Relaxed structures: amorphous SiO2/HfO2 with an oxide layer of 75% Lu and 25% Y

Each slab has the added oxide between SiO2 below and HfO2 above. Learned potentials melted, quenched and relaxed it. DFT then relaxed only its middle, for up to 12 steps.

A slab (Hf24Lu6O108Si24Y2), relaxed in r2SCAN:
164
Lattice="10.5 0 0 0 10.5 0 0 0 29" pbc="T T F"
O 4.412 6.795 5.242
O 7.144 5.593 5.344
O 6.762 8.245 5.382
O 9.366 8.758 5.391
O 7.743 0.365 5.576
O 1.712 7.989 5.573
O 9.973 4.476 5.825
O 1.966 5.513 5.778
Si 6.051 6.814 5.757
Si 2.872 6.86 5.963
Si 7.913 9.271 5.971
O 7.751 3.126 6.121
Si 8.308 4.665 6.147
Si 0.274 8.526 6.21
O 5.55 1.588 6.252
Si 7.18 1.645 6.451
Si 0.908 4.649 6.684
O 0.64 10.018 6.702
O 3.124 0.401 6.803
O 1.903 3.441 7.207
Si 4.538 0.977 7.37
O 5.881 6.712 7.369
O 10.245 7.582 7.41
O 8.402 5.485 7.545
O 3.268 7.054 7.541
O 7.734 9.245 7.62
Si 1.796 0.036 7.673
O 4.245 4.676 7.745
O 7.498 1.3 8.029
O 0.429 5.288 8.117
Si 4.544 6.226 8.127
Si 3.195 3.532 8.219
Si 9.655 6.299 8.195
O 5.365 10.351 8.22
O 4.045 2.17 8.328
O 1.057 1.199 8.567
Si 6.973 10.341 8.578
O 2.264 9.379 8.718
O 2.392 3.289 9.689
O 4.576 6.509 9.7
O 9.335 6.72 9.693
Si 1.48 1.937 9.95
O 7.27 10.109 10.143
Si 2.554 9.625 10.314
O 8.884 4.135 10.399
O 2.087 0.628 10.727
O 0.2 2.32 10.832
Si 8.798 5.697 10.806
O 4.137 9.735 10.889
O 7.277 6.068 11.118
O 2.108 8.329 11.159
O 8.132 1.802 11.282
Si 9.31 2.903 11.368
Si 7.4 0.4 11.562
Lu 4.275 7.329 11.572
O 9.735 5.899 12.1
O 5.911 0.6 12.208
Si 4.385 0.055 12.33
O 5.382 4.996 12.566
Si 6.707 5.894 12.623
O 8.265 10.041 12.654
Y 0.967 7.255 12.797
O 9.527 3.417 12.904
O 3.027 6.274 12.871
O 3.405 1.089 13.016
O 6.145 7.379 13.017
O 4.298 9.224 13.349
Si 9.514 4.946 13.627
O 7.854 5.357 13.636
O 0.59 5.429 13.94
Hf 4.032 4.986 14.128
O 9.81 7.935 14.091
Si 8.234 0.014 14.221
O 7.843 1.594 14.227
O 1.798 8.831 14.387
Si 3.359 9.068 14.711
O 4.334 3.07 14.769
Lu 2.732 1.766 14.945
O 9.644 0.022 15.081
O 1.059 2.92 15.102
Lu 6.18 7.919 15.072
O 7.011 9.871 15.089
O 9.426 4.449 15.286
O 5.53 5.711 15.278
Lu 9.567 2.3 15.39
O 4.047 7.816 15.427
Y 6.032 1.73 15.512
O 2.809 5.443 15.593
O 3.532 10.394 15.64
Hf 0.096 8.623 15.654
Hf 0.905 4.872 15.927
O 7.093 3.652 15.979
Si 6.843 5.244 16.065
O 7.731 6.625 16.062
O 0.635 6.864 16.401
O 7.705 1.426 17.081
Lu 2.788 6.997 17.316
O 4.935 1.272 17.41
O 2.031 1.521 17.403
O 9.349 8.686 17.405
O 1.589 9.064 17.412
O 10.034 2.59 17.572
O 6.641 5.271 17.742
O 1.736 5.058 17.807
O 6.833 8.627 17.843
O 4.14 8.697 17.763
Lu 8.123 3.439 17.945
Hf 3.222 10.456 17.881
Hf 8.113 10.276 18.03
O 9.312 5.168 18.195
Hf 8.224 6.966 18.155
Hf 0.769 1.772 18.927
O 9.814 0.154 19.025
O 4.368 6.633 19.028
Hf 0.45 8.849 19.124
Hf 5.451 1.689 19.314
O 4.39 3.395 19.291
Hf 0.52 5.442 19.269
Hf 5.384 8.496 19.259
Hf 5.42 5.035 19.386
O 9.692 7.263 19.481
O 1.709 7.137 19.58
O 1.805 10.477 19.627
O 4.426 10.458 19.582
O 7.023 0.137 19.657
O 6.967 3.346 19.692
O 1.255 3.519 19.778
O 6.901 6.928 19.753
O 0.525 1.748 21.356
O 5.771 1.749 21.38
O 0.523 5.247 21.355
O 5.77 5.248 21.378
O 0.523 8.747 21.356
O 5.77 8.748 21.379
O 3.053 1.741 21.565
O 8.298 1.75 21.563
O 3.051 5.243 21.562
O 8.297 5.248 21.564
O 3.052 8.744 21.565
O 8.295 8.749 21.566
Hf 1.938 3.492 21.841
Hf 1.937 6.993 21.841
Hf 1.938 10.493 21.843
Hf 7.182 -0.001 21.861
Hf 7.182 3.498 21.861
Hf 7.182 6.997 21.861
Hf 9.775 1.747 22.943
Hf 9.775 5.246 22.943
Hf 9.774 8.747 22.943
Hf 4.518 1.742 22.963
Hf 4.517 5.242 22.96
Hf 4.518 8.742 22.962
O 0.568 3.494 23.311
O 5.813 3.496 23.337
O 0.567 6.998 23.31
O 5.813 6.994 23.336
O 0.565 10.497 23.311
O 5.813 10.496 23.335
O 8.627 0 23.378
O 3.37 3.492 23.378
O 8.628 3.499 23.379
O 3.37 6.992 23.379
O 8.628 6.997 23.378
O 3.369 10.492 23.384

A slab (Hf24Lu6O108Si24Y2), relaxed in r2SCAN:
164
Lattice="10.5 0 0 0 10.5 0 0 0 29" pbc="T T F"
O 4.008 6.889 5.217
O 1.86 5.415 5.344
O 0.987 2.714 5.355
O 1.375 8.033 5.401
O 0.278 0.039 5.548
O 5.607 4.732 5.588
O 6.736 7.254 5.602
Si 2.464 6.873 5.814
O 9.162 8.438 5.755
O 5.872 1.86 5.938
Si 5.41 6.345 5.912
Si 0.933 4.253 5.977
O 9.908 4.815 6.082
Si 0.179 8.973 6.054
Si 1.073 1.298 6.207
O 6.916 9.828 6.201
O 2.594 0.757 6.428
Si 6.163 3.413 6.405
O 7.766 3.491 6.423
Si 7.649 8.38 6.393
Si 6.219 0.589 6.935
Si 8.824 4.387 7.223
O 2.664 7.051 7.434
O 1.383 4.031 7.506
O 5.21 6.527 7.51
O 4.829 0.07 7.631
O 0.527 1.597 7.737
O 0.377 8.959 7.653
Si 3.307 0.58 7.883
O 5.564 3.476 7.906
O 8.032 5.595 7.903
O 7.292 1.156 8.048
O 7.77 8.082 8.003
Si 3.836 6.4 8.361
O 3.392 2.081 8.506
Si 0.557 3.048 8.485
O 9.531 3.603 8.463
O 3.46 4.846 8.484
Si 4.21 3.451 8.769
O 2.446 10.055 8.845
Si 7.891 6.801 8.924
Si 1.037 9.277 9.117
Si 7.279 1.426 9.642
O 9.234 6.969 9.731
O 3.98 7.139 9.744
O 6.605 6.607 9.864
O 1.2 7.814 9.896
O 7.613 3.028 9.962
O 1.069 3.127 10.045
O 5.707 1.277 10.143
O 0.234 10.171 10.142
O 8.118 0.455 10.539
O 4.505 3.507 10.507
Si 5.344 7.267 10.591
Si 0.014 7.041 10.682
O 0.445 5.502 10.959
O 5.558 8.79 11.051
Si 5.254 2.227 11.343
Si 0.472 3.936 11.346
Si 7.974 3.614 11.438
O 9.564 3.218 11.755
O 7.956 5.162 11.835
Y 9.482 10.023 11.803
O 5.018 6.487 11.988
O 9.952 7.751 12.037
O 6.651 2.78 12.195
O 4.303 1.593 12.464
O 1.554 4.001 12.637
Lu 3.903 4.756 12.561
Hf 5.384 8.488 12.995
O 0.545 0.62 13.281
Hf 8.565 6.478 13.319
O 7.286 8.07 13.334
O 3.211 8.75 13.291
Lu 2.697 0.389 13.548
O 8.45 0.634 13.533
O 2.443 6.158 13.754
O 4.852 3.921 14.069
Si 1.259 4.948 14.073
O 10.276 5.527 14.062
Lu 6.536 1.457 14.153
O 5.67 10.064 14.168
Si 9.843 0.892 14.405
Si 3.136 7.546 14.441
O 7.425 5.566 14.547
O 4.742 7.178 14.6
O 9.687 2.381 15.021
O 1.8 4.144 15.313
O 8.991 7.683 15.318
O 2.878 0.508 15.538
O 10.015 10.276 15.544
Lu 6.917 8.627 15.621
Y 5.623 5.014 15.75
O 2.517 8.095 15.781
O 7.268 1.224 16.081
Lu 8.596 5.782 16.423
O 7.352 3.986 16.634
Hf 8.709 2.544 16.785
O 6.635 6.869 16.815
Hf 9.799 8.764 16.855
Hf 3.074 9.729 17.016
O 5.23 9.288 17.096
Lu 1.437 3.502 17.298
O 9.893 4.365 17.421
O 7.986 9.401 17.373
O 5.054 1.577 17.635
O 0.073 1.879 17.65
O 4.414 5.545 17.621
O 1.073 9.208 17.709
O 9.614 6.957 17.898
Hf 6.551 0.376 18.007
Hf 5.102 7.369 18.14
O 3.266 8.091 18.532
O 8.128 1.62 18.608
O 1.789 5.301 18.584
O 2.919 3.128 18.788
O 2.906 0.146 18.873
Hf 10.472 5.552 19.164
Hf 4.172 1.678 19.404
Hf 9.918 1.686 19.507
Hf 3.795 4.903 19.451
Hf 1.751 8.942 19.597
O 5.696 0.235 19.817
O 0.052 3.547 19.92
O 5.142 3.529 19.938
O 5.289 6.7 19.9
O 0.663 7.259 19.992
O 0.356 10.498 19.97
O 4.097 1.797 21.589
O 9.347 1.8 21.578
O 4.097 5.296 21.59
O 9.351 5.302 21.575
O 4.093 8.804 21.59
O 9.347 8.811 21.575
O 1.379 1.801 21.781
O 6.625 1.798 21.783
O 1.379 5.299 21.777
O 6.625 5.301 21.776
O 1.376 8.803 21.782
O 6.623 8.801 21.777
Hf 5.508 0.05 22.073
Hf 0.262 0.053 22.063
Hf 0.264 3.549 22.06
Hf 5.512 3.549 22.07
Hf 0.266 7.05 22.059
Hf 5.511 7.05 22.07
Hf 2.849 1.798 23.175
Hf 8.102 1.799 23.166
Hf 2.848 5.296 23.173
Hf 8.101 5.301 23.16
Hf 2.847 8.8 23.176
Hf 8.1 8.802 23.162
O 9.396 0.053 23.538
O 4.145 3.546 23.546
O 9.396 3.552 23.531
O 4.146 7.049 23.546
O 9.398 7.053 23.528
O 4.144 0.049 23.551
O 6.955 0.048 23.595
O 1.701 0.051 23.597
O 1.7 3.55 23.597
O 6.956 3.554 23.591
O 1.703 7.048 23.591
O 6.957 7.052 23.59

A slab (Hf24Lu6O108Si24Y2), relaxed in r2SCAN:
164
Lattice="10.5 0 0 0 10.5 0 0 0 29" pbc="T T F"
O 7.545 0.778 5.174
O 10.329 0.141 5.29
O 1.851 8.677 5.402
O 4.796 1.503 5.518
O 2.401 5.958 5.62
O 2.276 0.732 5.668
O 6.737 3.185 5.686
Si 8.825 0.057 5.902
Si 6.364 1.635 5.931
O 4.416 7.71 5.903
O 8.548 8.969 5.897
Si 1.202 10.078 5.995
O 6.147 5.694 6.098
Si 2.773 7.508 6.055
O 2.776 3.269 6.178
Si 3.366 1.736 6.285
O 0.393 4.509 6.634
Si 2.027 4.667 6.588
Si 6.69 4.343 6.798
O 9.346 6.672 6.839
Si 5.548 6.995 6.859
Si 8.456 7.984 7.163
O 8.212 4.478 7.341
O 8.913 0.657 7.435
Si 9.656 5.201 7.449
O 6.854 7.806 7.371
O 6.475 1.238 7.513
O 0.888 9.844 7.586
O 2.497 7.604 7.655
O 3.584 1.217 7.8
O 5.593 3.934 7.941
O 2.55 5.073 8.076
O 4.798 6.534 8.22
Si 7.773 1.135 8.497
O 9.142 8.653 8.468
Si 3.217 6.475 8.566
Si 0.05 9.358 8.888
O 10.115 5.268 8.997
O 7.699 2.616 9.123
Si 6.142 3.186 9.295
Si 3.753 1.181 9.412
O 5.145 2.015 9.742
O 7.696 0.199 9.839
O 10.224 0.209 9.795
O 3.654 10.197 9.949
O 0.718 8.458 10.118
O 2.616 2.058 10.227
O 3.028 6.732 10.155
O 6.44 4.314 10.395
Si 10.079 5.299 10.596
Si 8.976 0.086 10.839
O 3.627 4.287 10.979
O 1.104 5.193 11.067
O 9.512 6.705 11.134
O 9.092 4.165 11.222
Si 2.678 5.559 11.237
Si 10.274 8.066 11.486
Si 3.143 2.827 11.567
Si 7.486 4.238 11.613
O 9.091 9.172 11.604
Lu 2.591 9.427 11.571
O 9.045 1.214 12.04
O 7.221 5.629 12.346
O 4.186 2.004 12.425
O 7.147 2.926 12.513
O 1.525 0.318 12.601
O 1.911 3.29 12.592
O 2.925 6.067 12.746
O 0.785 8.02 12.729
O 4.164 9.281 12.888
Si 7.918 1.699 13.238
Lu 0.498 1.845 13.25
O 7.062 0.419 13.69
Lu 4.819 0.726 13.914
Si 6.886 5.989 13.873
O 6.606 7.574 13.964
Hf 2.109 4.735 14.208
Y 4.31 7.586 14.157
O 8.972 2.326 14.32
O 5.418 5.41 14.297
O 0.255 5.596 14.566
O 7.989 5.238 14.773
Hf 0.792 7.668 14.923
O 0.915 3.076 15.093
O 3.437 3.65 15.114
O 2.333 8.992 15.14
O 5.805 2.212 15.239
O 2.651 6.423 15.244
Hf 9.545 4.142 15.342
O 9.474 8.236 15.366
Y 7.429 8.999 15.405
O 4.905 9.426 15.541
O 3.231 0.881 15.803
Hf 5.301 4.072 15.851
Si 3.375 9.787 16.117
Hf 2.38 2.659 16.737
O 7.191 7.32 16.85
O 0.893 7.34 16.961
O 6.88 3.835 17.141
O 4.625 5.754 17.061
Lu 6.404 1.575 17.197
O 9.434 4.577 17.178
O 7.579 10.305 17.159
O 1.908 4.509 17.334
Lu 9.24 6.973 17.445
O 4.316 3.095 17.489
Hf 2.616 6.282 17.451
O 3.244 9.239 17.634
O 1.066 1.694 17.847
Hf 6.195 6.269 18.255
O 4.962 1.007 18.723
O 9.543 8.673 18.677
O 7.88 1.861 18.761
Hf 8.2 3.901 18.842
O 8.102 5.949 18.961
O 5.267 7.72 19.038
Hf 8.313 10.284 19.058
O 2.304 7.009 19.239
Lu 1.234 8.805 19.184
Hf 4.589 9.536 19.356
Hf 4.61 2.829 19.495
O 10.003 3.624 19.649
O 6.092 4.437 19.617
Hf 0.789 2.164 19.74
O 2.73 2.825 19.723
O 10.095 0.397 19.915
O 6.524 10.023 19.936
O 2.774 10.154 19.982
O 1.12 3.655 21.538
O 4.621 3.654 21.535
O 8.123 3.656 21.534
O 1.113 8.906 21.531
O 4.622 8.904 21.531
O 8.132 8.906 21.531
O 1.12 0.933 21.725
O 4.621 0.929 21.726
O 8.123 0.933 21.722
O 1.119 6.18 21.727
O 4.62 6.179 21.727
O 8.121 6.182 21.722
Hf 2.868 5.065 22.02
Hf 6.371 5.066 22.017
Hf 9.869 5.063 22.018
Hf 2.868 10.319 22.014
Hf 6.374 10.317 22.012
Hf 9.871 10.314 22.016
Hf 1.12 2.399 23.12
Hf 4.622 2.401 23.117
Hf 8.123 2.399 23.116
Hf 1.118 7.653 23.115
Hf 4.621 7.652 23.114
Hf 8.123 7.652 23.113
O 9.871 1.249 23.543
O 2.87 1.253 23.541
O 6.372 1.252 23.54
O 2.871 3.694 23.493
O 6.373 3.694 23.488
O 9.867 3.692 23.492
O 2.869 6.505 23.543
O 6.371 6.504 23.541
O 9.868 6.5 23.543
O 2.867 8.945 23.482
O 6.373 8.944 23.482
O 9.871 8.943 23.493

A slab (Hf24Lu6O108Si24Y2), relaxed in r2SCAN:
164
Lattice="10.5 0 0 0 10.5 0 0 0 29" pbc="T T F"
O 3.939 5.173 5.383
O 6.318 6.711 5.36
O 8.316 8.392 5.539
O 1.421 1.264 5.614
O 9.181 1.003 5.68
O 1.202 4.577 5.679
O 3.978 0.631 5.815
O 5.67 9.144 5.847
O 0.269 9.429 5.815
O 8.992 4.563 5.877
O 10.44 6.802 5.886
O 6.534 1.057 6.039
Si 5.37 5.598 6.052
Si 6.825 8.054 6.122
Si 0.126 0.5 6.198
O 6.305 4.277 6.208
Si 9.786 8.22 6.245
Si 2.709 4.539 6.271
Si 10.389 5.257 6.359
Si 5.329 0.082 6.489
Si 2.78 1.459 6.483
O 3.137 3.019 6.568
Si 7.97 1.132 6.762
Si 7.769 4.099 6.867
O 8.038 2.604 7.397
O 4.993 6.322 7.453
O 2.613 5.385 7.655
O 0.086 0.824 7.81
O 7.034 8.044 7.75
O 9.595 8.329 7.861
O 8.042 10.459 7.874
O 2.591 0.856 7.984
O 10.423 5.112 7.994
O 5.168 0.045 8.112
O 7.86 4.992 8.216
Si 8.206 8.943 8.439
Si 3.793 6.082 8.496
Si 1.27 0.757 8.911
O 3.072 7.507 8.859
Si 9.235 4.966 9.086
O 1.481 9.758 9.582
Si 4.843 0.156 9.718
O 9.437 3.556 9.81
O 4.571 5.491 9.786
O 1.032 1.911 9.998
Si 2.562 8.569 10.011
O 8.314 8.743 10.037
O 9.075 6.171 10.141
O 4.017 1.502 10.214
O 3.973 9.392 10.335
O 6.267 0.201 10.43
Si 10.356 2.68 10.81
O 6.592 7.102 10.945
Si 8.225 7.345 10.874
Si 5.47 5.897 11.087
O 1.989 7.62 11.183
O 3.336 3.827 11.489
O 9.393 1.629 11.595
Si 3.923 2.364 11.589
O 6.396 4.699 11.639
Lu 7.323 1.009 11.941
O 0.438 3.702 11.947
Y 2.249 5.601 12.002
O 5.508 2.417 12.149
O 4.407 6.469 12.16
O 8.895 7.466 12.327
O 3.2 1.577 12.822
Si 6.26 3.695 12.923
O 7.663 2.939 13.207
Lu 5.133 8.243 13.165
O 6.934 9.809 13.169
Lu 9.736 2.885 13.552
O 0.994 5.999 13.774
Hf 10.121 7.428 13.878
O 3.926 9.796 13.881
Si 3.789 0.896 14.17
O 5.653 4.451 14.18
O 0.999 8.919 14.268
O 10.498 1.087 14.366
O 6.926 7.651 14.523
Si 7.479 9.179 14.564
O 9.133 9.308 14.592
O 5.222 1.45 14.681
O 4.263 7.39 14.889
Si 0.071 10.09 14.965
O 2.744 0.942 15.402
O 10.394 3.515 15.435
Y 5.742 5.992 15.625
O 9.495 6.71 15.571
Lu 2.879 8.909 15.659
Lu 0.903 5.375 15.88
O 6.956 9.928 15.852
O 2.41 3.736 16.019
Hf 1.083 1.992 16.205
Hf 6.282 1.228 16.348
O 7.66 2.556 16.311
O 0.719 10.347 16.398
O 2.007 7.139 16.556
O 7.347 5.301 17.324
O 4.9 2.268 17.471
O 4.517 5.465 17.513
O 9.979 2.038 17.623
Hf 8.655 7.015 17.648
O 4.061 8.694 17.62
Hf 3.392 3.598 17.748
Hf 8.565 3.565 17.75
O 9.949 5.272 17.655
O 9.619 8.664 17.655
O 1.971 2.255 18.123
Hf 3.078 6.929 18.229
O 6.417 0.286 18.279
O 6.85 7.597 18.487
O 2.148 5.034 18.558
Hf 5.444 9.035 19.045
O 7.123 3.296 19.126
Lu 5.969 5.411 19.172
O 1.492 10.406 19.152
Hf 0.431 1.577 19.343
Hf 0.196 8.997 19.276
Hf 5.631 1.856 19.365
Hf 0.415 5.475 19.418
O 1.494 7.341 19.384
O 4.417 3.582 19.703
O 9.906 3.639 19.739
O 9.436 6.945 19.675
O 9.539 0.142 19.844
O 4.487 7.151 19.758
O 4.488 0.174 19.869
O 0.327 1.865 21.438
O 5.578 1.866 21.44
O 0.328 5.375 21.436
O 5.578 5.371 21.44
O 0.329 8.872 21.437
O 5.578 8.872 21.44
O 3.05 1.875 21.634
O 8.3 1.876 21.633
O 3.051 5.375 21.634
O 8.299 5.375 21.632
O 3.05 8.874 21.633
O 8.302 8.873 21.633
Hf 4.166 0.124 21.923
Hf 9.416 0.125 21.921
Hf 4.165 3.625 21.926
Hf 9.413 3.626 21.923
Hf 4.165 7.126 21.923
Hf 9.416 7.125 21.921
Hf 1.58 1.872 23.022
Hf 6.83 1.872 23.024
Hf 1.579 5.374 23.022
Hf 6.83 5.374 23.024
Hf 1.58 8.873 23.022
Hf 6.832 8.873 23.023
O 0.286 0.124 23.394
O 2.727 0.124 23.447
O 5.537 0.125 23.396
O 7.978 0.123 23.446
O 0.287 3.626 23.392
O 2.727 3.624 23.45
O 5.537 3.624 23.398
O 7.978 3.625 23.45
O 0.286 7.126 23.394
O 2.727 7.123 23.448
O 5.537 7.128 23.396
O 7.979 7.122 23.448

A slab (Hf24Lu6O108Si24Y2), relaxed in r2SCAN:
164
Lattice="10.5 0 0 0 10.5 0 0 0 29" pbc="T T F"
O 1.486 5.811 5.063
O 2.027 2.975 5.319
O 1.448 0.438 5.357
O 0.643 8.482 5.42
O 9.312 0.175 5.738
O 3.98 1.221 5.735
O 10.128 4.132 5.816
Si 1.259 4.335 5.777
O 6.756 0.891 5.9
Si 1.515 7.2 5.972
O 5.111 9.277 5.981
Si 0.287 9.986 5.979
Si 2.407 1.551 6.053
O 3.102 7.544 6.186
Si 5.26 0.381 6.305
Si 8.188 0.898 6.712
Si 4.492 8.036 6.864
O 8.543 2.497 7.039
O 7.865 5.227 6.993
Si 9.067 4.085 7.072
O 5.612 6.841 7.06
O 1.867 4.511 7.28
O 0.76 6.857 7.379
O 0.387 9.993 7.602
O 2.063 1.444 7.683
O 5.217 0.581 7.906
Si 6.961 6.324 7.858
O 8.077 10.421 8.057
Si 0.943 5.465 8.2
O 10.018 4.666 8.323
O 7.754 7.709 8.291
O 4.125 8.691 8.321
Si 0.948 0.635 8.604
O 10.281 1.704 9.049
Si 7.745 9.152 9.013
Si 4.861 9.972 9.014
O 6.601 5.488 9.207
O 8.161 3.36 9.595
O 1.688 5.581 9.619
O 6.255 9.401 9.601
O 1.511 0.128 10.007
Si 9.245 2.28 10.174
O 8.803 9.097 10.228
O 4.049 0.002 10.304
Si 7.516 4.691 10.302
O 4.074 4.626 10.665
O 8.463 1.081 10.89
Si 2.492 4.966 10.861
O 8.479 5.705 11.058
Si 2.646 10.22 11.068
O 2.387 8.623 11.293
O 9.958 3.103 11.351
O 6.508 4.028 11.436
O 1.938 3.585 11.47
Si 8.667 10.095 11.527
Si 4.982 4.159 11.901
O 2.494 6.111 11.978
O 7.299 9.768 12.3
Si 0.589 3.517 12.393
Si 2.518 7.602 12.51
O 9.956 9.927 12.458
O 2.624 0.341 12.563
O 4.707 2.877 12.831
Lu 9.181 6.085 12.944
O 0.403 4.941 13.08
O 5.184 5.354 13.138
O 4.06 7.725 13.129
O 0.716 2.315 13.488
O 1.485 7.795 13.738
Y 6.217 8.967 13.791
O 8.344 4.478 13.866
Lu 0.859 9.928 13.948
Si 4.432 6.442 14.113
Lu 3.835 1.317 14.2
Lu 6.474 3.69 14.189
O 8.039 7.694 14.233
O 5.717 0.275 14.855
O 3.25 5.679 14.894
Si 0.852 2.364 15.12
O 5.361 7.288 15.127
O 2.83 10.056 15.208
O 2.454 2.573 15.356
O 0.357 0.879 15.536
O 9.752 6.228 15.534
O 10.083 8.782 15.524
O 5.03 2.795 15.584
Si 8.927 7.65 15.585
O 7.672 2.563 15.672
O 0.041 3.509 15.842
O 6.805 5.198 15.84
Lu 1.412 6.523 15.819
Hf 8.734 4.325 15.945
Hf 3.626 4.055 16.431
Hf 6.323 1.343 16.503
Hf 5.996 6.67 16.997
O 8.032 7.719 16.963
Hf 3.054 9.645 17.085
Y 10.053 10.215 17.243
O 1.967 4.955 17.25
O 1.934 7.957 17.273
O 7.788 0.242 17.415
O 4.403 0.671 17.376
O 4.606 5.479 17.394
O 4.606 8.42 17.653
O 8.676 4.688 17.86
O 1.673 0.285 18.22
O 3.681 3.171 18.169
O 6.249 2.128 18.52
O 10.187 8.418 18.624
O 9.733 0.822 19.049
O 6.415 7.249 18.979
Hf 4.484 1.499 19.16
Hf 2.281 4.421 19.227
Hf 8.414 7.755 19.157
Hf 7.707 0.868 19.388
O 0.631 3.078 19.361
O 0.612 5.633 19.44
Lu 1.494 7.594 19.463
Hf 9.486 4.358 19.577
Hf 4.973 8.501 19.642
O 5.724 10.314 19.617
Hf 0.969 1.208 19.855
O 3.086 6.119 20.034
O 3.082 9.291 19.988
O 8.351 2.671 20.143
O 8.122 9.472 20.116
O 2.849 2.333 20.184
O 8.54 6.08 20.161
O 4.528 0.834 21.741
O 9.775 0.843 21.729
O 4.532 4.336 21.739
O 9.777 4.34 21.733
O 4.532 7.828 21.744
O 9.78 7.837 21.734
O 2.002 0.829 21.925
O 7.248 0.844 21.933
O 2.002 4.328 21.927
O 7.25 4.346 21.938
O 2.006 7.827 21.932
O 7.25 7.84 21.936
Hf 3.118 2.58 22.218
Hf 8.364 2.593 22.218
Hf 3.12 6.077 22.222
Hf 8.366 6.092 22.222
Hf 3.118 9.58 22.223
Hf 8.363 9.592 22.216
Hf 0.528 0.831 23.313
Hf 5.78 0.838 23.327
Hf 0.529 4.329 23.316
Hf 5.779 4.339 23.329
Hf 0.53 7.829 23.317
Hf 5.781 7.836 23.331
O 1.677 2.577 23.74
O 4.485 2.588 23.696
O 6.928 2.59 23.749
O 9.736 2.588 23.689
O 1.675 6.076 23.741
O 4.482 6.08 23.704
O 9.734 6.087 23.695
O 1.673 9.579 23.741
O 4.482 9.586 23.702
O 6.925 9.59 23.746
O 9.732 9.592 23.687
O 6.928 6.092 23.755

A slab (Hf24Lu6O108Si24Y2), relaxed in r2SCAN:
164
Lattice="10.5 0 0 0 10.5 0 0 0 29" pbc="T T F"
O 3.78 10.468 5.085
O 1.109 0.936 5.164
O 6.567 9.819 5.344
O 9.047 0.356 5.374
O 8.426 7.992 5.502
Si 2.573 0.771 5.844
Si 8.095 9.594 5.876
Si 10.237 1.318 5.999
O 10.096 2.97 6.009
O 6.473 6.124 6.001
Si 5.128 10.182 6.009
O 3.135 2.263 6.183
O 8.878 5.301 6.248
Si 7.968 6.648 6.358
O 5.051 3.951 6.528
O 5.435 1.147 6.691
O 4.681 8.892 6.894
Si 4.541 2.48 6.979
Si 9.962 4.317 6.971
Si 5.628 5.337 7.151
O 0.673 5.413 7.25
O 2.347 10.496 7.28
O 8.275 9.634 7.489
O 10.433 0.871 7.553
O 2.32 7.533 7.669
O 4.578 6.407 7.759
O 7.896 7.128 7.927
Si 3.906 7.888 7.908
Si 0.96 6.769 8.144
O 10.276 7.886 8.132
O 6.603 4.826 8.35
Si 1.273 0.52 8.384
O 9.624 3.639 8.418
Si 8.754 8.41 8.44
O 4.354 2.448 8.585
O 1.888 1.805 9.164
O 4.067 8.514 9.41
O 0.936 9.912 9.494
Si 3.224 2.532 9.749
O 1.243 6.255 9.662
Si 6.725 4.543 9.95
Si 9.433 3.673 9.999
O 8.372 8.69 9.973
O 2.804 4.079 10.085
O 9.139 2.142 10.405
O 6.347 3.052 10.384
O 8.297 4.75 10.367
Si 1.558 4.991 10.61
O 5.853 5.656 10.725
Lu 6.229 1.036 10.839
O 0.29 4.032 10.751
O 3.93 1.81 11.006
Si 3.994 8.715 11.038
Si 1.033 9.801 11.116
Si 8.766 9.031 11.533
O 2.523 9.312 11.474
O 8.455 0.16 11.593
O 10.381 8.772 11.629
O 5.161 9.719 11.55
O 0.572 0.745 11.737
Si 9.566 1.395 11.796
O 4.188 7.298 11.798
O 1.758 5.526 12.116
Si 5.224 6.086 12.147
O 4.183 4.852 12.625
O 7.905 8.425 12.699
O 6.203 1.382 12.839
Lu 4.314 2.591 13.004
O 9.265 2.289 13.057
Si 2.7 5.058 13.329
O 6.231 6.293 13.333
Lu 5.631 9.945 13.897
O 2.449 3.598 13.983
O 3.901 0.906 14.302
Y 7.598 2.305 14.415
O 2.632 6.239 14.416
O 3.836 8.755 14.354
Y 7.774 7.196 14.555
O 5.49 3.287 14.673
O 0.793 0.064 15.098
Si 3.269 7.488 15.217
O 6.347 8.526 15.422
O 8.773 0.372 15.537
O 9.678 8.364 15.46
Hf 2.679 10.254 15.474
O 6.197 0.889 15.591
O 0.193 4.907 15.905
O 2.014 8.271 15.903
Si 10.013 9.912 15.887
Hf 4.691 2.216 16.094
Lu 1.543 3.286 16.073
O 8.131 5.797 16.147
O 8.156 2.886 16.443
O 4.229 6.914 16.369
Lu 0.392 6.913 16.486
O 2.792 1.474 16.567
O 3.471 4.008 16.862
O 4.164 9.824 17.02
Lu 7.619 0.928 17.223
Hf 9.026 4.476 17.242
Hf 5.531 8.326 17.237
O 10.38 9.904 17.534
O 5.641 2.204 17.842
O 0.223 3.088 17.801
O 7.164 9.408 17.847
O 2.043 6.529 18.084
O 9.866 6.19 18.22
Hf 3.646 5.355 18.257
O 5.481 6.541 18.419
Hf 3.714 0.045 18.906
O 7.608 4.276 19.008
O 2.116 1.203 19.3
O 2.431 9.146 19.253
O 5.135 9.054 19.413
O 7.537 1.087 19.479
O 2.287 4.473 19.53
Hf 0.643 9.917 19.459
Hf 0.941 2.82 19.633
Hf 0.738 6.178 19.624
Hf 6.292 2.668 19.656
Hf 6.771 5.955 19.754
Hf 7.009 9.58 19.841
O 5.127 4.543 20.049
O 7.609 7.729 20.016
O 10.467 8.091 20.132
O 10.222 1.117 20.169
O 4.876 1.187 20.19
O 10.234 4.501 20.213
O 0.918 2.812 21.779
O 6.171 2.812 21.785
O 0.921 6.308 21.777
O 6.17 6.314 21.785
O 0.92 9.809 21.779
O 6.173 9.809 21.783
O 3.645 2.815 21.981
O 8.891 2.813 21.972
O 3.643 6.316 21.979
O 8.893 6.316 21.972
O 3.643 9.816 21.981
O 8.895 9.813 21.973
Hf 4.759 1.065 22.272
Hf 10.008 1.065 22.261
Hf 4.759 4.566 22.27
Hf 10.008 4.564 22.259
Hf 4.757 8.067 22.271
Hf 10.009 8.064 22.26
Hf 2.172 2.813 23.365
Hf 7.425 2.812 23.367
Hf 2.171 6.312 23.365
Hf 7.426 6.314 23.366
Hf 2.17 9.813 23.366
Hf 7.427 9.81 23.367
O 0.879 1.063 23.734
O 6.133 1.063 23.741
O 0.878 4.564 23.733
O 6.131 4.566 23.742
O 0.877 8.064 23.734
O 6.131 8.069 23.741
O 3.319 1.065 23.796
O 8.574 1.063 23.788
O 3.319 4.564 23.793
O 8.572 4.564 23.785
O 3.317 8.064 23.794
O 8.574 8.062 23.79
